Relaxed point defects in Ga4C3 (R-3m)

Each is one defect in a periodic cell, named by the atoms that it adds and removes. Nearby atoms may have rearranged, and its site needn't be the most stable one. Unless it was free, the lattice is the bulk crystal's, which may come from another functional.

One interstitial C atom (C28Ga36, charge -1, atomic moments summing to 0.7 μB), loosely relaxed in r2SCAN:
64
Lattice="-5.057 -8.7591 0 5.057 -8.7591 0 1.6857 -4.8661 8.7641" pbc="T T T"
C 0.013 -11.673 0.006
C 3.378 -11.641 0.007
C 1.717 -8.769 0.008
C 3.388 -5.871 0.002
C 1.668 -2.889 -0.001
C -0.043 -17.543 0.716
Ga -0.004 -13.669 0.999
Ga -1.725 -10.69 0.998
Ga 1.705 -10.696 1.036
Ga -0.012 -7.777 1.006
Ga -1.682 -4.884 1.004
Ga 1.684 -4.87 1.014
Ga -3.316 -7.761 1.122
Ga 3.337 -7.747 1.174
Ga 0.02 -2 1.172
C -0.016 -13.63 2.966
C 3.353 -13.632 2.979
C -1.704 -10.704 2.966
C 1.666 -10.71 3.018
C -0.021 -7.788 2.982
C 1.669 -4.868 2.964
C 1.686 -16.537 3.118
C 5.029 -10.746 3.142
C 3.316 -7.779 3.145
Ga -0.028 -17.527 3.235
Ga 1.67 -14.581 3.338
Ga -0.021 -11.683 3.294
Ga 3.339 -11.698 3.346
Ga -1.684 -8.772 3.34
Ga 1.647 -8.769 3.35
Ga -1.707 -14.573 3.408
Ga -3.364 -11.7 3.409
Ga 0 -5.834 3.366
Ga 1.684 -16.551 5.399
Ga 0.037 -13.616 5.415
Ga 3.367 -13.613 5.426
Ga -1.655 -10.687 5.419
Ga 5.049 -10.685 5.356
Ga 0.014 -7.804 5.428
Ga 3.391 -7.812 5.358
Ga 1.705 -10.702 5.471
Ga 1.713 -4.858 5.531
C -1.632 -14.606 5.62
C -3.345 -11.639 5.623
C -0.002 -5.847 5.647
C 0.018 -11.675 5.747
C 0.016 -17.517 5.801
C 1.705 -14.597 5.783
C 3.389 -11.68 5.799
C -1.669 -8.753 5.786
C 1.7 -8.755 5.799
Ga 1.664 -20.384 7.594
Ga -1.653 -14.638 7.591
Ga 5 -14.624 7.643
Ga -0.021 -11.689 7.729
Ga 0.001 -17.515 7.751
Ga 3.366 -17.501 7.761
Ga 1.696 -14.608 7.759
Ga 3.409 -11.695 7.767
Ga 1.689 -8.716 7.766
C 1.727 -4.842 8.048
C -0.034 -13.615 8.757
C -1.694 -10.744 8.758
C 1.671 -10.712 8.759

One interstitial C atom (C28Ga36, charge -3, atomic moments summing to 0.6 μB), loosely relaxed in r2SCAN:
64
Lattice="-5.057 -8.7591 0 5.057 -8.7591 0 1.6857 -4.8661 8.7641" pbc="T T T"
C -0.036 -11.721 0.066
C -3.198 -5.885 0.088
Ga 0.499 -7.498 0.564
Ga -0.003 -13.659 1.024
Ga -1.76 -10.696 1.027
Ga 1.689 -10.706 1.019
Ga 3.4 -7.781 0.957
Ga -0.094 -1.938 0.97
Ga 0.904 -4.698 1.105
Ga -2.585 -7.628 1.332
Ga -1.533 -5.082 1.431
C -0.671 -7.224 1.981
C 3.281 -7.793 2.948
C -0.104 -13.646 3.004
C -1.732 -10.732 3.005
C 1.612 -10.688 2.974
C 5.014 -10.708 2.973
C 1.566 -4.885 2.966
C 1.627 -16.574 3.145
Ga -0.058 -17.503 3.158
Ga -1.807 -14.598 3.252
C 3.172 -13.58 3.349
Ga -3.4 -11.707 3.312
C -0.181 -7.787 3.266
Ga -0.028 -11.694 3.361
Ga 3.302 -11.622 3.426
Ga 1.582 -8.745 3.383
Ga 1.539 -14.623 3.48
Ga -1.807 -8.871 3.632
Ga -0.109 -5.747 3.589
Ga 5.168 -10.645 5.329
Ga 3.373 -7.792 5.4
Ga -0.067 -13.66 5.514
Ga 3.266 -13.583 5.474
Ga -0.098 -7.739 5.45
Ga 1.656 -4.86 5.472
Ga 1.641 -16.559 5.59
C 3.461 -11.624 5.615
Ga -1.66 -10.742 5.551
Ga 1.718 -10.683 5.576
C 1.634 -8.71 5.637
C -1.749 -14.62 5.736
C 0.035 -11.701 5.732
C -0.062 -5.783 5.734
C -3.327 -11.693 5.777
C -0.035 -17.519 5.87
C 1.628 -14.604 5.891
C -1.717 -8.792 5.918
Ga 3.72 -11.324 7.507
Ga 1.582 -8.68 7.633
Ga 5.016 -14.538 7.683
Ga 0.066 -11.671 7.729
Ga 1.858 -20.544 7.832
Ga -1.807 -14.571 7.761
Ga 3.482 -17.572 7.911
Ga -0.068 -17.547 7.878
Ga 1.593 -14.62 7.858
C 1.96 -10.704 8.176
C 5.036 -16.388 8.598
C -0.179 -13.738 8.615
C 6.607 -13.687 8.649
C 0.237 -19.578 8.666
C 3.406 -13.745 8.727
C 3.294 -7.803 8.754

One interstitial Ga atom (C27Ga37, charge +3), loosely relaxed in r2SCAN:
64
Lattice="-5.057 -8.7591 0 5.057 -8.7591 0 1.6857 -4.8661 8.7641" pbc="T T T"
Ga -3.51 -7.868 0.901
Ga 0.149 -7.858 0.919
Ga -1.671 -4.7 0.919
Ga 0.009 -13.627 1.021
Ga -1.681 -10.7 1.023
Ga 1.663 -10.719 1.025
Ga 3.356 -7.764 1.027
Ga 1.671 -4.877 1.044
Ga 0.013 -1.971 1.028
Ga -1.711 -6.816 2.358
C 1.712 -16.522 2.97
C 3.363 -13.678 2.969
C -0.065 -13.596 2.974
C -1.699 -10.762 2.978
C 1.655 -10.717 3
C 5.054 -10.716 3.001
C -0.057 -7.757 2.964
C 3.353 -7.771 3
C 1.712 -4.844 3.004
Ga -0.027 -17.526 3.325
Ga -1.696 -14.584 3.357
Ga -3.371 -11.685 3.354
Ga -0.023 -11.686 3.355
Ga 3.358 -11.66 3.364
Ga 1.691 -8.772 3.365
Ga 1.508 -14.492 3.567
Ga -1.687 -8.951 3.567
Ga 0.144 -5.753 3.583
Ga 1.688 -10.712 5.436
Ga 5.077 -10.697 5.404
Ga 3.394 -7.781 5.405
Ga 1.681 -16.553 5.51
Ga 1.741 -4.84 5.547
Ga -0.03 -13.595 5.569
Ga 3.385 -13.61 5.558
Ga -1.67 -10.756 5.561
Ga 0.027 -7.793 5.566
C 0.011 -17.519 5.739
C 1.692 -14.591 5.728
C 3.391 -11.666 5.716
C -1.67 -8.768 5.727
C 1.715 -8.762 5.715
C -1.668 -14.61 5.774
C -3.368 -11.668 5.775
C 0.025 -11.671 5.798
C 0.027 -5.833 5.765
Ga 1.625 -20.389 7.741
Ga -0.009 -17.521 7.742
Ga 3.331 -17.51 7.726
Ga -1.672 -14.671 7.744
Ga 1.671 -14.634 7.727
Ga 3.411 -11.609 7.704
Ga 1.769 -8.76 7.705
Ga 5.073 -14.588 7.773
Ga 0.029 -11.66 7.786
C 3.369 -19.451 8.75
C 1.69 -16.543 8.722
C 0.013 -13.638 8.747
C 3.392 -13.645 8.719
C 6.713 -13.64 8.75
C 1.713 -10.692 8.742
C -0.007 -7.761 8.715
C 5.043 -10.699 8.755
C 3.369 -7.798 8.754

One interstitial Ga atom (C27Ga37, charge +1), loosely relaxed in r2SCAN:
64
Lattice="-5.057 -8.7591 0 5.057 -8.7591 0 1.6857 -4.8661 8.7641" pbc="T T T"
C 3.363 -5.846 0.009
C 1.674 -2.924 0.008
Ga 0.114 -7.884 0.918
Ga -3.448 -7.824 0.927
Ga -1.737 -4.726 0.92
Ga 0.037 -13.617 1.018
Ga -1.654 -10.675 1.015
Ga 1.666 -10.722 0.995
Ga 3.359 -7.769 1.012
Ga 1.645 -4.896 1.035
Ga 0.01 -1.969 1.017
Ga -1.696 -6.817 2.183
C 1.673 -16.543 3.038
C -0.06 -13.605 2.98
C 3.345 -13.644 2.981
C -1.703 -10.754 2.978
C 1.658 -10.718 2.967
C 5.043 -10.72 2.998
C -0.026 -7.79 2.979
C 3.343 -7.78 2.994
C 1.695 -4.853 2.994
Ga -0.033 -17.53 3.296
Ga -1.7 -14.591 3.34
Ga -3.374 -11.686 3.337
Ga -0.017 -11.683 3.359
Ga 3.347 -11.673 3.363
Ga 1.677 -8.78 3.358
Ga 1.544 -14.514 3.526
Ga -1.688 -8.913 3.527
Ga 0.104 -5.775 3.538
Ga 1.653 -16.569 5.417
Ga 5.072 -10.693 5.394
Ga 3.393 -7.792 5.399
Ga -0.019 -13.604 5.535
Ga 3.388 -13.606 5.52
Ga -1.669 -10.745 5.532
Ga 1.695 -10.709 5.469
Ga 0.035 -7.794 5.522
Ga 1.738 -4.845 5.506
C 1.702 -14.601 5.685
C 3.394 -11.67 5.716
C -1.672 -8.756 5.68
C 1.713 -8.761 5.726
C 0.029 -5.832 5.734
C -0.002 -17.527 5.796
C -1.669 -14.613 5.751
C -3.369 -11.671 5.751
C 0.025 -11.674 5.774
Ga 1.626 -20.373 7.725
Ga 3.309 -17.497 7.666
Ga -1.664 -14.676 7.729
Ga 1.675 -14.652 7.671
Ga 5.085 -14.585 7.741
Ga 3.408 -11.607 7.693
Ga 1.763 -8.764 7.707
Ga -0.025 -17.529 7.778
Ga 0.019 -11.667 7.791
C 3.315 -19.377 8.619
C 0.052 -13.709 8.627
C 1.697 -16.54 8.735
C -3.364 -13.625 8.743
C 3.408 -13.641 8.682
C 1.739 -10.692 8.667
C 0.01 -7.758 8.686

One interstitial Ga atom (C27Ga37, charge +2, atomic moments summing to 0.7 μB), loosely relaxed in r2SCAN:
64
Lattice="-5.057 -8.7591 0 5.057 -8.7591 0 1.6857 -4.8661 8.7641" pbc="T T T"
C 3.36 -5.838 0.006
C 1.68 -2.928 0.004
Ga 0.127 -7.861 0.937
Ga -3.482 -7.846 0.914
Ga -1.692 -4.723 0.933
Ga 0.018 -13.626 1.029
Ga -1.674 -10.688 1.028
Ga 1.667 -10.718 1.023
Ga 3.358 -7.769 1.027
Ga 1.662 -4.883 1.047
Ga 0.009 -1.967 1.029
Ga -1.696 -6.815 2.283
C 1.7 -16.528 2.997
C 3.356 -13.655 2.992
C -0.059 -13.6 2.987
C -1.699 -10.755 2.987
C 1.659 -10.716 2.998
C 5.051 -10.715 3.006
C -0.033 -7.777 2.992
C 3.354 -7.775 3.003
C 1.705 -4.848 3.005
Ga -0.021 -17.524 3.324
Ga -1.697 -14.586 3.356
Ga -3.371 -11.685 3.354
Ga -0.02 -11.684 3.363
Ga 3.357 -11.666 3.37
Ga 1.688 -8.773 3.37
Ga 1.531 -14.501 3.556
Ga -1.684 -8.928 3.557
Ga 0.125 -5.764 3.571
Ga 5.073 -10.695 5.404
Ga 3.394 -7.785 5.407
Ga 1.673 -16.556 5.482
Ga 3.385 -13.605 5.543
Ga 1.691 -10.71 5.457
Ga 0.032 -7.794 5.547
Ga 1.738 -4.843 5.534
Ga -0.025 -13.597 5.566
Ga -1.67 -10.75 5.56
C 1.695 -14.593 5.723
C 3.392 -11.666 5.729
C -1.671 -8.762 5.721
C 1.716 -8.76 5.73
C 0.007 -17.52 5.77
C -1.67 -14.611 5.769
C -3.37 -11.67 5.769
C 0.024 -11.671 5.804
C 0.025 -5.832 5.756
Ga 1.624 -20.383 7.74
Ga 3.326 -17.508 7.717
Ga -1.67 -14.674 7.744
Ga 1.671 -14.636 7.719
Ga 3.406 -11.606 7.71
Ga 1.767 -8.763 7.713
Ga -0.014 -17.524 7.767
Ga 5.075 -14.589 7.763
Ga 0.026 -11.662 7.805
C 3.333 -19.425 8.701
C 1.693 -16.541 8.737
C 0.017 -13.672 8.706
C 3.394 -13.641 8.712
C 6.723 -13.637 8.749
C 1.726 -10.686 8.715
C -0.002 -7.763 8.712

C in place of one Ga atom (C28Ga35, charge +1), loosely relaxed in r2SCAN:
63
Lattice="-5.057 -8.7591 0 5.057 -8.7591 0 1.6857 -4.8661 8.7641" pbc="T T T"
C 0.024 -11.669 0.023
C -1.704 -8.759 0.005
C 1.697 -8.755 0.002
C -3.378 -5.859 0.008
C 3.377 -5.888 0.045
C -1.672 -2.914 0.007
C 1.643 -2.895 0.048
Ga 0.026 -13.648 1.034
Ga -1.688 -10.68 1.032
Ga 1.673 -10.716 1.032
Ga -3.436 -7.824 0.958
Ga 0.008 -7.8 1.014
Ga 3.423 -7.823 0.975
Ga -1.688 -4.857 1.019
Ga 1.651 -4.887 1.036
Ga -0.007 -1.886 0.979
C 1.302 -16.754 2.994
C -0.014 -13.614 3.002
C 3.344 -13.62 3.007
C -1.686 -10.715 3.001
C 1.661 -10.712 3
C 5.03 -10.283 3
C 3.726 -8.01 2.999
C -0.017 -7.799 3.004
C 1.671 -4.869 3.016
C -0.007 -17.52 3.053
Ga -0.008 -11.679 3.341
Ga -0.021 -5.845 3.333
Ga -1.627 -14.657 3.356
Ga 1.603 -14.661 3.363
Ga -3.397 -11.594 3.356
Ga 3.374 -11.577 3.372
Ga -1.782 -8.791 3.356
Ga 1.765 -8.798 3.37
Ga 0.012 -13.615 5.438
Ga 3.384 -13.623 5.401
Ga -1.663 -10.71 5.437
Ga 0.013 -7.787 5.404
Ga 1.697 -4.867 5.404
Ga 1.637 -16.581 5.487
Ga 1.69 -10.71 5.454
Ga 5.068 -10.632 5.472
Ga 3.447 -7.827 5.471
C -1.668 -14.612 5.715
C 1.702 -14.609 5.733
C -3.365 -11.668 5.715
C 3.398 -11.671 5.726
C -1.678 -8.753 5.74
C 1.711 -8.752 5.728
C 0.013 -5.84 5.739
C 0.015 -11.679 5.78
C 0.013 -17.519 5.948
Ga 1.675 -20.42 7.7
Ga 3.357 -17.499 7.736
Ga -1.679 -14.619 7.701
Ga 1.696 -14.623 7.732
Ga 5.043 -14.609 7.709
Ga 3.39 -11.676 7.726
Ga 1.696 -8.744 7.727
Ga 0.005 -11.675 7.757
Ga 0.003 -17.516 7.872
C 1.691 -4.868 8.683
C 1.693 -10.704 8.754
